Relaxed structures from a DFT study of Sn on Si's site at the coherent twin boundary on (111) in Si (Fd-3m)

They can include metastable forms, forms that only their symmetry keeps from distorting, and reference structures, such as a clean host or a free molecule. Many lattices were held, and may come from another functional. Learned potentials proposed many of the starting structures, and made any amorphous part.

A periodic cell with the fault and a point defect at one site (287 Si and 1 Sn atoms), relaxed in r2SCAN:
288
Lattice="11.54 -6.6626 0 0 13.3252 0 0 0 37.7229" pbc="T T T"
Si 5.761 -3.327 2.323
Si 9.615 -3.333 2.332
Si 3.845 0 2.332
Si 7.693 -0.001 2.334
Si 1.923 3.33 2.332
Si 5.777 3.335 2.323
Si 9.617 3.33 2.332
Si -0.001 6.652 2.323
Si 3.846 6.662 2.334
Si 7.693 6.662 2.332
Si 1.922 9.993 2.332
Si -0.001 13.324 2.338
Si 1.923 -1.112 3.122
Si 5.768 -1.11 3.118
Si 9.616 -1.113 3.118
Si -0.001 2.22 3.122
Si 3.857 2.226 3.1
Si 7.694 2.221 3.118
Si 1.923 5.549 3.118
Si 5.771 5.553 3.118
Si 9.615 5.551 3.122
Si -0.001 8.87 3.1
Si 3.844 8.883 3.118
Si 7.682 8.889 3.1
Si 3.861 2.23 5.447
Si 11.538 2.2 5.448
Si 7.675 8.892 5.448
Si 11.538 -4.44 5.479
Si 5.768 -1.109 5.473
Si 9.613 -1.113 5.473
Si 7.694 2.219 5.473
Si 1.923 5.549 5.473
Si 9.612 5.549 5.479
Si 5.769 5.554 5.473
Si 3.842 8.882 5.473
Si 1.924 12.212 5.479
Si 1.946 1.123 6.228
Si 11.538 4.413 6.228
Si 9.591 7.786 6.228
Si 7.688 -2.22 6.258
Si 11.538 -2.22 6.261
Si 5.771 1.112 6.258
Si 9.615 1.106 6.258
Si 3.848 4.442 6.258
Si 7.689 4.44 6.261
Si 1.921 7.768 6.258
Si 5.765 7.775 6.258
Si 3.847 11.103 6.261
Si 7.67 -2.202 8.614
Si 11.537 -2.227 8.616
Si 5.795 1.118 8.614
Si 9.608 1.081 8.614
Si 2.062 1.191 8.562
Si 11.537 4.277 8.561
Si 7.695 4.444 8.616
Si 3.865 4.461 8.614
Si 1.927 7.745 8.614
Si 5.74 7.781 8.614
Si 9.472 7.853 8.561
Si 3.839 11.107 8.616
Si 9.587 -3.297 9.405
Si 3.889 0.005 9.405
Si 7.691 -0.001 9.407
Si 11.538 -0.008 9.406
Si 5.773 3.335 9.406
Si 9.596 3.289 9.405
Si 1.948 3.366 9.405
Si 3.844 6.662 9.407
Si 7.646 6.668 9.405
Sn 11.537 6.662 9.414
Si 1.938 9.952 9.405
Si 5.761 9.997 9.406
Si 5.768 -3.331 11.781
Si 9.612 -3.333 11.782
Si 3.845 0.002 11.782
Si 7.691 0 11.783
Si 11.538 -0.001 11.781
Si 1.923 3.33 11.782
Si 5.767 3.332 11.781
Si 9.615 3.33 11.782
Si 3.844 6.663 11.783
Si 7.69 6.664 11.782
Si 1.919 9.993 11.782
Si 11.537 6.662 11.961
Si 7.691 -2.221 12.573
Si 11.537 -2.222 12.569
Si 1.941 1.122 12.611
Si 5.768 1.111 12.573
Si 9.615 1.109 12.573
Si 3.844 4.442 12.573
Si 7.691 4.441 12.569
Si 11.537 4.417 12.611
Si 1.92 7.773 12.573
Si 5.767 7.774 12.573
Si 9.593 7.784 12.611
Si 3.844 11.104 12.569
Si 3.844 -2.22 14.924
Si 7.69 -2.22 14.928
Si 11.538 -2.221 14.924
Si 5.769 1.113 14.928
Si 9.615 1.109 14.928
Si 3.847 4.443 14.928
Si 7.692 4.443 14.925
Si 1.921 7.772 14.928
Si 5.767 7.775 14.928
Si 9.598 -5.542 14.955
Si 1.938 1.121 14.955
Si 11.538 4.423 14.955
Si 7.679 -4.434 15.731
Si 11.538 -4.44 15.715
Si 1.923 -1.111 15.715
Si 5.767 -1.109 15.71
Si 9.614 -1.112 15.711
Si 3.857 2.228 15.73
Si 7.693 2.222 15.711
Si 11.538 2.207 15.73
Si 1.922 5.551 15.711
Si 5.769 5.554 15.711
Si 9.613 5.552 15.715
Si 3.843 8.884 15.711
Si 7.686 -4.437 18.08
Si 1.924 -1.11 18.069
Si 5.769 -1.109 18.067
Si 9.616 -1.11 18.067
Si -0.001 2.223 18.069
Si 3.852 2.226 18.08
Si 7.693 2.223 18.067
Si 1.922 5.553 18.067
Si 5.77 5.554 18.067
Si 9.615 5.553 18.069
Si -0.001 8.877 18.08
Si 3.845 8.885 18.067
Si 5.764 -3.327 18.859
Si 9.615 -3.33 18.854
Si -0.001 0.001 18.851
Si 3.847 0.001 18.854
Si 7.692 0.001 18.85
Si 1.923 3.333 18.854
Si 5.774 3.335 18.859
Si 9.615 3.331 18.854
Si -0.001 6.658 18.858
Si 3.846 6.664 18.85
Si 7.691 6.664 18.854
Si 1.923 9.994 18.854
Si 5.768 -3.328 21.211
Si 9.618 -3.329 21.208
Si 0.001 0.002 21.206
Si 3.847 0.001 21.208
Si 7.694 0.001 21.206
Si 1.924 3.333 21.208
Si 5.773 3.334 21.211
Si 9.617 3.333 21.208
Si 0 6.661 21.211
Si 3.847 6.664 21.206
Si 7.694 6.664 21.208
Si 1.924 9.996 21.208
Si 9.617 -5.551 21.99
Si 3.846 -2.219 21.995
Si 7.694 -2.219 21.991
Si 1.924 1.112 21.99
Si 5.771 1.112 21.991
Si 9.617 1.112 21.991
Si 0 4.442 21.995
Si 3.847 4.444 21.991
Si 7.695 4.444 21.994
Si 1.924 7.774 21.991
Si 5.77 7.774 21.991
Si 0 11.106 21.99
Si 9.619 -5.551 24.345
Si 3.848 -2.219 24.348
Si 7.695 -2.219 24.345
Si 1.925 1.112 24.345
Si 5.772 1.112 24.345
Si 9.618 1.112 24.345
Si 0.002 4.442 24.348
Si 3.848 4.443 24.345
Si 7.696 4.443 24.348
Si 1.925 7.774 24.345
Si 5.772 7.774 24.345
Si 0.002 11.106 24.345
Si 7.695 -4.441 25.128
Si 1.924 -1.109 25.129
Si 5.772 -1.109 25.129
Si 9.618 -1.109 25.129
Si 0.001 2.222 25.129
Si 3.848 2.222 25.128
Si 7.695 2.222 25.129
Si 1.925 5.554 25.129
Si 5.771 5.553 25.129
Si 9.619 5.554 25.129
Si 0.001 8.885 25.128
Si 3.848 8.885 25.129
Si 7.696 -4.441 27.48
Si 1.926 -1.109 27.481
Si 5.773 -1.11 27.481
Si 9.619 -1.109 27.481
Si 0.002 2.222 27.481
Si 3.849 2.222 27.48
Si 7.696 2.222 27.481
Si 1.926 5.553 27.481
Si 5.772 5.553 27.481
Si 9.619 5.553 27.481
Si 0.003 8.885 27.48
Si 3.849 8.884 27.481
Si 5.773 -3.331 28.268
Si 9.619 -3.33 28.267
Si 0.002 0.001 28.268
Si 3.849 0.001 28.267
Si 7.696 0.001 28.267
Si 1.926 3.332 28.267
Si 5.772 3.332 28.268
Si 9.619 3.332 28.267
Si 0.002 6.664 28.268
Si 3.849 6.663 28.267
Si 7.696 6.664 28.267
Si 1.926 9.995 28.267
Si 5.773 -3.331 30.641
Si 9.619 -3.331 30.64
Si 0.002 0 30.64
Si 3.849 0 30.64
Si 7.696 0 30.64
Si 1.926 3.332 30.64
Si 5.772 3.331 30.641
Si 9.619 3.332 30.64
Si 0.002 6.664 30.641
Si 3.849 6.663 30.64
Si 7.696 6.663 30.64
Si 1.926 9.994 30.64
Si 7.697 -4.442 31.428
Si 1.926 -1.11 31.426
Si 5.773 -1.11 31.427
Si 9.619 -1.11 31.427
Si 0.003 2.221 31.426
Si 3.849 2.221 31.428
Si 7.696 2.221 31.427
Si 1.926 5.553 31.427
Si 5.772 5.553 31.427
Si 9.62 5.553 31.426
Si 0.003 8.885 31.428
Si 3.85 8.884 31.427
Si 7.695 -4.442 33.78
Si 1.924 -1.11 33.778
Si 5.772 -1.111 33.779
Si 9.618 -1.11 33.779
Si 0.002 2.22 33.778
Si 3.848 2.22 33.78
Si 7.695 2.22 33.779
Si 1.925 5.552 33.779
Si 5.771 5.552 33.779
Si 9.619 5.552 33.778
Si 0.002 8.884 33.78
Si 3.849 8.883 33.779
Si 9.619 -5.553 34.563
Si 3.847 -2.221 34.559
Si 7.695 -2.221 34.563
Si 1.924 1.11 34.563
Si 5.772 1.11 34.563
Si 9.618 1.111 34.563
Si 0.002 4.44 34.559
Si 3.848 4.442 34.563
Si 7.696 4.442 34.559
Si 1.925 7.773 34.563
Si 5.772 7.772 34.563
Si 0.002 11.105 34.563
Si 9.618 -5.553 36.918
Si 3.845 -2.22 36.911
Si 7.694 -2.221 36.917
Si 1.923 1.109 36.918
Si 5.77 1.11 36.917
Si 9.617 1.11 36.917
Si 0 4.438 36.912
Si 3.847 4.441 36.917
Si 7.696 4.442 36.911
Si 1.924 7.772 36.917
Si 5.77 7.772 36.917
Si 0 11.104 36.918
Si 5.767 -3.33 37.694
Si 9.618 -3.332 37.7
Si 0.001 -0.001 37.705
Si 3.847 -0.001 37.7
Si 7.694 -0.001 37.702
Si 1.923 3.331 37.7
Si 5.775 3.333 37.694
Si 9.617 3.331 37.701
Si 0.001 6.657 37.694
Si 3.847 6.662 37.702
Si 7.694 6.661 37.7
Si 1.924 9.994 37.7

A periodic cell with the fault and a point defect at one site (287 Si and 1 Sn atoms), relaxed in r2SCAN:
288
Lattice="11.54 -6.6626 0 0 13.3252 0 0 0 37.7229" pbc="T T T"
Si 9.604 -3.325 2.314
Si 3.848 -0.002 2.332
Si 7.693 0 2.334
Si 1.923 3.332 2.332
Si 5.782 3.338 2.314
Si 9.617 3.33 2.334
Si -0.001 6.661 2.334
Si 3.847 6.661 2.334
Si 7.693 6.663 2.334
Si 11.538 6.661 2.332
Si 1.923 9.979 2.314
Si 5.768 9.993 2.334
Si 7.693 -4.441 3.118
Si 11.522 -4.433 3.092
Si 5.771 -1.112 3.121
Si 9.615 -1.112 3.118
Si 3.864 2.23 3.092
Si 7.693 2.221 3.118
Si 1.923 5.552 3.121
Si 5.771 5.551 3.118
Si 9.615 5.551 3.121
Si 0.001 8.882 3.118
Si 3.846 8.882 3.118
Si 1.923 12.194 3.092
Si 11.516 -4.43 5.438
Si 3.867 2.233 5.438
Si 1.922 12.187 5.438
Si 5.773 -1.114 5.477
Si 9.617 -1.113 5.475
Si 7.69 2.219 5.475
Si 11.539 2.221 5.475
Si 9.611 5.549 5.477
Si 1.922 5.555 5.477
Si 5.767 5.55 5.475
Si 3.845 8.884 5.475
Si 7.694 8.882 5.475
Si 1.922 1.109 6.081
Si 3.849 -2.22 6.263
Si 7.696 -2.224 6.265
Si 5.769 1.106 6.264
Si 9.615 1.109 6.259
Si 0.002 4.443 6.263
Si 3.843 4.443 6.263
Si 7.688 4.439 6.265
Si 11.535 4.442 6.263
Si 1.922 7.776 6.265
Si 5.769 7.772 6.258
Si 9.615 7.768 6.263
Si 7.697 -2.225 8.621
Si 11.519 -2.183 8.621
Sn 1.921 1.11 8.611
Si 5.81 1.106 8.621
Si 9.615 1.109 8.613
Si 7.685 4.437 8.621
Si 11.513 4.405 8.621
Si 3.863 4.479 8.621
Si 1.921 7.779 8.621
Si 5.768 7.772 8.613
Si 9.572 7.768 8.621
Si 3.869 11.068 8.621
Si 9.618 -3.335 9.414
Si 7.719 -0.007 9.408
Si 11.53 0.026 9.408
Si 5.764 3.328 9.414
Si 9.595 3.31 9.408
Si 3.853 6.688 9.408
Si 7.664 6.655 9.408
Si 1.921 9.998 9.414
Si 5.787 9.972 9.408
Si 3.986 -0.083 9.467
Si 1.921 3.494 9.467
Si 11.397 6.58 9.467
Si 9.617 -3.333 11.79
Si 3.867 -0.014 11.819
Si 7.696 -0.002 11.784
Si 11.536 0.004 11.785
Si 5.765 3.329 11.79
Si 9.611 3.327 11.784
Si 1.921 3.357 11.819
Si 11.515 6.649 11.819
Si 3.846 6.666 11.784
Si 7.687 6.661 11.784
Si 1.921 9.996 11.79
Si 5.771 9.99 11.785
Si 7.692 -2.222 12.574
Si 11.53 -2.212 12.59
Si 1.921 1.109 12.554
Si 5.78 1.112 12.59
Si 9.614 1.11 12.578
Si 7.69 4.44 12.574
Si 11.533 4.429 12.59
Si 3.852 4.451 12.59
Si 1.921 7.774 12.574
Si 5.768 7.772 12.578
Si 9.602 7.774 12.59
Si 3.849 11.092 12.59
Si 7.691 -2.221 14.929
Si 11.533 -2.216 14.939
Si 1.922 1.11 14.913
Si 5.775 1.113 14.939
Si 9.615 1.111 14.931
Si 3.851 4.446 14.939
Si 7.692 4.442 14.929
Si 11.537 4.434 14.939
Si 1.922 7.773 14.929
Si 5.768 7.773 14.931
Si 9.608 7.776 14.939
Si 3.846 11.097 14.939
Si 7.687 -4.439 15.72
Si 1.921 -1.11 15.709
Si 5.769 -1.111 15.715
Si 9.61 -1.108 15.72
Si -0.001 2.22 15.709
Si 3.844 2.22 15.709
Si 7.696 2.224 15.72
Si 11.538 2.216 15.72
Si 1.921 5.553 15.715
Si 5.773 5.554 15.72
Si 9.614 5.552 15.715
Si 3.845 8.878 15.72
Si 7.69 -4.44 18.072
Si 1.923 -1.108 18.065
Si 5.769 -1.11 18.069
Si 9.614 -1.109 18.072
Si 0 2.221 18.065
Si 3.845 2.221 18.065
Si 7.694 2.223 18.073
Si 1.922 5.553 18.069
Si 5.771 5.554 18.072
Si 9.615 5.553 18.069
Si -0.001 8.882 18.072
Si 3.846 8.882 18.072
Si 5.768 -3.33 18.855
Si 9.616 -3.331 18.851
Si -0.001 0.001 18.851
Si 3.845 0.001 18.851
Si 7.691 0.001 18.855
Si 11.539 -0.001 18.855
Si 1.922 3.332 18.851
Si 5.768 3.331 18.851
Si 9.617 3.333 18.855
Si 3.846 6.662 18.855
Si 7.693 6.664 18.855
Si 1.922 9.996 18.851
Si 5.77 -3.33 21.209
Si 9.618 -3.33 21.206
Si 0 0.001 21.206
Si 3.846 0.001 21.206
Si 7.693 0.002 21.208
Si 1.923 3.332 21.206
Si 5.769 3.332 21.206
Si 9.617 3.333 21.208
Si 0 6.663 21.209
Si 3.847 6.663 21.208
Si 7.694 6.664 21.208
Si 1.923 9.996 21.206
Si 9.617 -5.551 21.991
Si 3.846 -2.219 21.991
Si 7.694 -2.22 21.99
Si 1.923 1.112 21.99
Si 5.769 1.112 21.991
Si 9.616 1.112 21.991
Si 0 4.442 21.991
Si 3.846 4.442 21.991
Si 7.692 4.443 21.99
Si 1.923 7.775 21.99
Si 5.77 7.774 21.991
Si 0 11.106 21.991
Si 9.618 -5.551 24.344
Si 3.848 -2.219 24.345
Si 7.695 -2.22 24.344
Si 1.924 1.112 24.344
Si 5.771 1.112 24.345
Si 9.618 1.112 24.345
Si 0.001 4.443 24.345
Si 3.847 4.443 24.345
Si 7.694 4.443 24.344
Si 1.924 7.775 24.344
Si 5.771 7.774 24.345
Si 0.001 11.106 24.344
Si 7.695 -4.441 25.127
Si 1.924 -1.109 25.128
Si 5.771 -1.109 25.127
Si 9.618 -1.109 25.127
Si 0.001 2.222 25.128
Si 3.847 2.222 25.128
Si 7.694 2.222 25.127
Si 1.924 5.554 25.127
Si 5.771 5.553 25.127
Si 9.617 5.553 25.127
Si 0.001 8.885 25.127
Si 3.848 8.885 25.127
Si 7.696 -4.441 27.479
Si 1.926 -1.109 27.479
Si 5.772 -1.109 27.479
Si 9.619 -1.11 27.479
Si 0.002 2.222 27.48
Si 3.849 2.222 27.48
Si 7.695 2.222 27.479
Si 1.926 5.553 27.479
Si 5.772 5.553 27.479
Si 9.619 5.553 27.479
Si 0.002 8.885 27.479
Si 3.849 8.885 27.479
Si 5.772 -3.33 28.266
Si 9.619 -3.33 28.267
Si 0.002 0.001 28.266
Si 3.849 0.001 28.266
Si 7.696 0.001 28.265
Si 1.925 3.332 28.266
Si 5.772 3.332 28.267
Si 9.618 3.332 28.265
Si 0.002 6.664 28.266
Si 3.849 6.664 28.265
Si 7.695 6.664 28.265
Si 1.925 9.995 28.266
Si 5.773 -3.331 30.638
Si 9.62 -3.331 30.64
Si 0.003 0.001 30.639
Si 3.849 0.001 30.639
Si 7.696 0.001 30.638
Si 1.926 3.332 30.639
Si 5.772 3.332 30.64
Si 9.619 3.332 30.638
Si 0.002 6.664 30.639
Si 3.849 6.664 30.638
Si 7.696 6.663 30.638
Si 1.926 9.995 30.639
Si 7.696 -4.441 31.425
Si 1.926 -1.109 31.427
Si 5.772 -1.109 31.423
Si 9.619 -1.109 31.426
Si 0.003 2.222 31.427
Si 3.849 2.222 31.427
Si 7.696 2.222 31.426
Si 1.926 5.553 31.423
Si 5.773 5.553 31.426
Si 9.62 5.553 31.423
Si 0.002 8.885 31.426
Si 3.85 8.884 31.426
Si 7.695 -4.442 33.778
Si 1.925 -1.11 33.779
Si 5.77 -1.11 33.774
Si 9.618 -1.11 33.778
Si 0.002 2.221 33.779
Si 3.848 2.221 33.779
Si 7.695 2.221 33.778
Si 1.925 5.551 33.774
Si 5.772 5.553 33.778
Si 9.62 5.553 33.774
Si 0.001 8.883 33.778
Si 3.849 8.883 33.778
Si 9.618 -5.552 34.56
Si 3.849 -2.221 34.56
Si 7.693 -2.219 34.557
Si 1.925 1.111 34.564
Si 5.772 1.11 34.56
Si 9.618 1.111 34.562
Si 0.002 4.442 34.561
Si 3.848 4.443 34.56
Si 7.698 4.443 34.557
Si 1.925 7.77 34.557
Si 5.772 7.773 34.562
Si 0.001 11.104 34.56
Si 9.616 -5.553 36.914
Si 3.848 -2.222 36.914
Si 7.689 -2.218 36.909
Si 1.924 1.11 36.919
Si 5.772 1.11 36.914
Si 9.617 1.11 36.917
Si 0 4.442 36.914
Si 3.848 4.442 36.914
Si 7.699 4.444 36.909
Si 1.924 7.766 36.91
Si 5.771 7.773 36.917
Si 0 11.103 36.914
Si 5.77 -3.331 37.701
Si 9.611 -3.328 37.688
Si 3.849 -0.001 37.7
Si 7.694 0 37.701
Si 1.924 3.333 37.7
Si 5.778 3.335 37.687
Si 9.618 3.331 37.701
Si 0.001 6.662 37.701
Si 3.848 6.662 37.701
Si 7.695 6.663 37.701
Si 1.924 9.986 37.687
Si -0.001 13.324 37.7

A periodic cell with the fault and a point defect at one site (287 Si and 1 Sn atoms), relaxed in r2SCAN:
288
Lattice="11.54 -6.6626 0 0 13.3252 0 0 0 37.7229" pbc="T T T"
Si 9.598 -3.322 2.305
Si 3.848 -0.003 2.337
Si 7.692 0.001 2.333
Si 11.537 -0.003 2.333
Si 1.922 3.333 2.338
Si 5.787 3.34 2.305
Si 9.618 3.329 2.333
Si 3.848 6.66 2.333
Si 7.693 6.664 2.333
Si 11.536 6.66 2.338
Si 1.922 9.972 2.305
Si 5.767 9.992 2.333
Si 7.69 -4.441 3.119
Si 11.513 -4.428 3.085
Si 5.771 -1.113 3.121
Si 9.613 -1.111 3.119
Si 3.871 2.235 3.085
Si 7.695 2.222 3.119
Si 9.614 5.549 3.121
Si 1.923 5.554 3.121
Si 5.772 5.552 3.119
Si 0 8.879 3.119
Si 3.845 8.879 3.119
Si 1.922 12.184 3.085
Si 11.396 -4.36 5.419
Si 3.986 2.302 5.419
Si 1.921 12.05 5.419
Si 5.765 -1.109 5.477
Si 9.596 -1.093 5.477
Si 7.717 2.228 5.477
Si 11.532 2.194 5.477
Si 1.922 5.548 5.477
Si 5.788 5.569 5.477
Si 9.618 5.553 5.477
Si 3.851 8.857 5.477
Si 7.666 8.89 5.477
Si 7.686 -2.219 6.265
Si 11.514 -2.187 6.264
Sn 1.921 1.11 6.259
Si 5.811 1.113 6.264
Si 9.615 1.11 6.265
Si 7.697 4.444 6.265
Si 11.52 4.402 6.264
Si 3.87 4.476 6.264
Si 1.921 7.766 6.265
Si 5.768 7.772 6.265
Si 9.573 7.776 6.264
Si 3.863 11.065 6.264
Si 9.615 -5.548 8.622
Si 7.687 -2.219 8.62
Si 11.534 -2.223 8.622
Si 5.767 1.114 8.622
Si 9.614 1.11 8.62
Si 3.847 4.439 8.622
Si 7.694 4.443 8.621
Si 1.921 7.769 8.62
Si 5.768 7.773 8.619
Si 0.001 11.103 8.622
Si 3.84 11.103 8.622
Si 1.921 1.111 8.787
Si 9.611 -3.329 9.413
Si 3.864 -0.011 9.448
Si 7.69 0.002 9.41
Si 11.536 -0.002 9.41
Si 5.771 3.333 9.413
Si 9.617 3.331 9.41
Si 1.921 3.354 9.448
Si 3.846 6.661 9.41
Si 7.692 6.665 9.41
Si 11.518 6.651 9.448
Si 1.921 9.99 9.413
Si 5.765 9.993 9.41
Si 5.769 -3.332 11.786
Si 9.615 -3.331 11.789
Si 3.859 -0.007 11.813
Si 7.692 0 11.786
Si 11.537 0.002 11.786
Si 1.921 3.349 11.813
Si 5.767 3.331 11.789
Si 9.613 3.331 11.786
Si 3.844 6.665 11.786
Si 7.69 6.663 11.786
Si 11.524 6.655 11.813
Si 1.921 9.996 11.789
Si 7.691 -2.221 12.574
Si 11.531 -2.214 12.586
Si 1.921 1.111 12.573
Si 5.776 1.113 12.586
Si 9.614 1.111 12.574
Si 3.85 4.448 12.586
Si 7.69 4.442 12.574
Si 11.535 4.434 12.586
Si 1.921 7.774 12.574
Si 5.768 7.773 12.574
Si 9.606 7.776 12.586
Si 3.847 11.097 12.586
Si 9.611 -5.549 14.936
Si 7.691 -2.22 14.928
Si 11.534 -2.217 14.936
Si 1.922 1.112 14.927
Si 5.772 1.114 14.936
Si 9.615 1.112 14.928
Si 3.849 4.445 14.936
Si 7.692 4.443 14.928
Si 11.538 4.438 14.936
Si 1.922 7.774 14.928
Si 5.768 7.774 14.928
Si 3.845 11.101 14.936
Si 7.688 -4.439 15.716
Si 11.538 -4.441 15.713
Si 1.922 -1.109 15.713
Si 5.769 -1.11 15.714
Si 9.612 -1.108 15.716
Si 3.845 2.222 15.713
Si 7.695 2.224 15.716
Si 11.538 2.218 15.716
Si 1.921 5.554 15.714
Si 5.771 5.555 15.716
Si 9.615 5.553 15.714
Si 3.845 8.881 15.716
Si 7.691 -4.439 18.07
Si 1.923 -1.109 18.067
Si 5.77 -1.109 18.068
Si 9.615 -1.108 18.07
Si 0 2.222 18.067
Si 3.846 2.222 18.067
Si 7.694 2.223 18.07
Si 1.923 5.553 18.068
Si 5.771 5.554 18.07
Si 9.616 5.553 18.068
Si 0 8.883 18.07
Si 3.846 8.883 18.07
Si 5.768 -3.33 18.853
Si 9.616 -3.33 18.851
Si -0.001 0.001 18.852
Si 3.846 0.001 18.852
Si 7.692 0.002 18.853
Si 1.923 3.332 18.852
Si 5.769 3.333 18.851
Si 9.617 3.333 18.853
Si -0.001 6.663 18.853
Si 3.846 6.663 18.853
Si 7.693 6.665 18.853
Si 1.923 9.995 18.851
Si 5.77 -3.33 21.207
Si 9.617 -3.331 21.206
Si 0.001 0.001 21.206
Si 3.847 0.001 21.206
Si 7.694 0.001 21.207
Si 1.924 3.332 21.206
Si 5.77 3.332 21.206
Si 9.618 3.332 21.207
Si 0.001 6.663 21.207
Si 3.847 6.663 21.207
Si 7.694 6.664 21.207
Si 1.924 9.995 21.206
Si 9.617 -5.551 21.99
Si 3.847 -2.22 21.99
Si 7.694 -2.22 21.989
Si 1.924 1.111 21.99
Si 5.77 1.111 21.99
Si 9.617 1.111 21.99
Si 0 4.442 21.99
Si 3.847 4.442 21.99
Si 7.694 4.443 21.989
Si 1.924 7.774 21.989
Si 5.77 7.774 21.99
Si 0.001 11.105 21.99
Si 9.619 -5.552 24.344
Si 3.848 -2.22 24.343
Si 7.695 -2.221 24.343
Si 1.925 1.111 24.344
Si 5.771 1.111 24.344
Si 9.618 1.111 24.344
Si 0.002 4.442 24.344
Si 3.848 4.442 24.344
Si 7.695 4.442 24.343
Si 1.925 7.773 24.343
Si 5.772 7.773 24.344
Si 0.002 11.105 24.344
Si 7.695 -4.442 25.126
Si 1.925 -1.11 25.126
Si 5.772 -1.11 25.126
Si 9.618 -1.11 25.126
Si 0.001 2.221 25.127
Si 3.848 2.221 25.127
Si 7.695 2.221 25.126
Si 1.925 5.553 25.126
Si 5.771 5.552 25.126
Si 9.618 5.552 25.126
Si 0.002 8.884 25.126
Si 3.848 8.884 25.126
Si 7.696 -4.442 27.478
Si 1.926 -1.111 27.478
Si 5.773 -1.111 27.478
Si 9.62 -1.111 27.478
Si 0.003 2.22 27.478
Si 3.849 2.22 27.478
Si 7.696 2.22 27.478
Si 1.926 5.552 27.478
Si 5.772 5.551 27.478
Si 9.619 5.552 27.478
Si 0.003 8.883 27.478
Si 3.849 8.883 27.478
Si 5.773 -3.332 28.265
Si 9.619 -3.332 28.266
Si 0.003 0 28.265
Si 3.849 0 28.265
Si 7.696 -0.001 28.265
Si 1.926 3.331 28.265
Si 5.772 3.331 28.266
Si 9.619 3.33 28.265
Si 0.002 6.662 28.265
Si 3.849 6.662 28.265
Si 7.695 6.662 28.265
Si 1.926 9.994 28.265
Si 5.773 -3.333 30.637
Si 9.62 -3.333 30.639
Si 0.003 -0.001 30.637
Si 3.848 -0.001 30.637
Si 7.696 -0.002 30.637
Si 1.926 3.329 30.637
Si 5.772 3.33 30.639
Si 9.619 3.33 30.637
Si 0.002 6.662 30.637
Si 3.849 6.662 30.637
Si 7.695 6.661 30.637
Si 1.926 9.993 30.639
Si 7.696 -4.443 31.425
Si 1.926 -1.111 31.426
Si 5.772 -1.111 31.421
Si 9.62 -1.111 31.425
Si 0.003 2.219 31.426
Si 3.849 2.219 31.426
Si 7.696 2.219 31.425
Si 1.926 5.55 31.421
Si 5.772 5.551 31.425
Si 9.62 5.552 31.421
Si 0.002 8.883 31.425
Si 3.85 8.883 31.425
Si 7.695 -4.443 33.777
Si 1.925 -1.111 33.779
Si 5.769 -1.111 33.772
Si 9.618 -1.112 33.777
Si 0.002 2.219 33.779
Si 3.848 2.219 33.779
Si 7.695 2.219 33.777
Si 1.925 5.547 33.772
Si 5.772 5.551 33.777
Si 9.621 5.552 33.772
Si 0.001 8.882 33.777
Si 3.848 8.882 33.777
Si 9.619 -5.554 34.56
Si 3.849 -2.222 34.56
Si 7.691 -2.22 34.553
Si 1.925 1.109 34.565
Si 5.771 1.108 34.56
Si 9.618 1.109 34.562
Si 0.002 4.44 34.56
Si 3.848 4.44 34.56
Si 7.699 4.443 34.553
Si 1.925 7.767 34.553
Si 5.772 7.772 34.561
Si 0.001 11.103 34.56
Si 9.617 -5.553 36.914
Si 7.684 -2.217 36.905
Si 1.923 1.109 36.921
Si 5.77 1.11 36.914
Si 9.617 1.109 36.916
Si -0.001 4.44 36.914
Si 3.848 4.44 36.914
Si 7.703 4.445 36.905
Si 1.924 7.761 36.905
Si 5.77 7.771 36.916
Si 0.001 11.102 36.914
Si 3.846 11.102 36.914
Si 9.605 -3.326 37.681
Si 3.848 -0.002 37.704
Si 7.692 0 37.7
Si 1.924 3.331 37.704
Si 5.782 3.337 37.681
Si 9.619 3.33 37.7
Si 0 6.659 37.7
Si 3.848 6.659 37.7
Si 7.695 6.662 37.7
Si 1.924 9.979 37.681
Si 5.768 9.993 37.7
Si 0 13.323 37.704
